Relaxed point defects in MgAl3 (Pm-3m)

Each is one defect in a periodic cell, named by the atoms that it adds and removes. Nearby atoms may have rearranged, and its site needn't be the most stable one. Unless it was free, the lattice is the bulk crystal's, which may come from another functional.

One interstitial N atom (Al48Mg16N), relaxed in r2SCAN with the lattice free:
65
Lattice="-8.2253 -8.2253 -0.009 -0.009 8.2253 -8.2253 16.4415 16.4415 -16.4415" pbc="T T T"
Mg 8.202 16.434 -24.66
Al 14.377 22.609 -24.659
N 11.195 19.427 -23.552
Al 14.394 20.549 -22.589
Mg 12.304 16.434 -20.558
Mg 4.096 12.328 -20.515
Al 6.146 14.378 -20.544
Mg 8.192 16.424 -20.548
Al 10.236 18.468 -20.506
Al 14.376 18.488 -20.546
Al 4.086 10.254 -18.485
Al 6.149 12.315 -18.506
Al 10.241 12.324 -18.525
Al 8.187 14.378 -18.503
Al 12.311 14.384 -18.508
Al 10.26 16.437 -18.486
Al 14.368 16.43 -18.49
Al 16.424 18.488 -18.498
Mg 8.158 12.328 -16.452
Mg -0.021 8.21 -16.443
Al 2.023 10.255 -16.44
Al 6.129 10.254 -16.443
Mg 4.09 12.322 -16.446
Al 6.149 14.381 -16.439
Al 10.241 14.401 -16.448
Mg 12.307 16.43 -16.429
Al 4.101 6.176 -14.373
Al 2.031 8.223 -14.387
Al 6.139 8.212 -14.391
Al 8.158 10.243 -14.367
Al 4.084 10.255 -14.379
Al 6.129 12.318 -14.379
Al 8.199 14.383 -14.387
Al 10.225 12.418 -14.347
Al -2.082 6.15 -12.338
Al 2.039 6.158 -12.33
Mg -0.022 8.21 -12.334
Mg 4.087 8.21 -12.335
Al 2.031 10.263 -12.348
Al 6.139 10.266 -12.336
Mg 4.082 12.314 -12.329
Mg 8.211 12.311 -12.333
Al -0.011 2.041 -10.27
Al -2.065 4.093 -10.292
Al 2.032 4.093 -10.26
Al -0.019 6.15 -10.274
Al 4.092 6.156 -10.28
Al 2.039 8.205 -10.282
Al 6.156 8.194 -10.278
Al 4.101 10.248 -10.3
Al -6.225 2.007 -8.326
Mg -4.088 4.144 -8.269
Al -2.047 2.023 -8.232
Mg -0.019 4.088 -8.213
Al 2.032 6.135 -8.217
Mg 4.105 8.165 -8.227
Al -6.206 -0.06 -6.151
Al -2.065 -0.02 -6.171
Al 0 2.038 -6.162
Al 2.032 4.09 -6.154
Al -0.011 6.145 -6.165
Al 4.095 6.135 -6.154
Al -4.03 2.007 -6.131
Al -6.182 -2.08 -4.12
Mg -0.012 4.093 -4.11
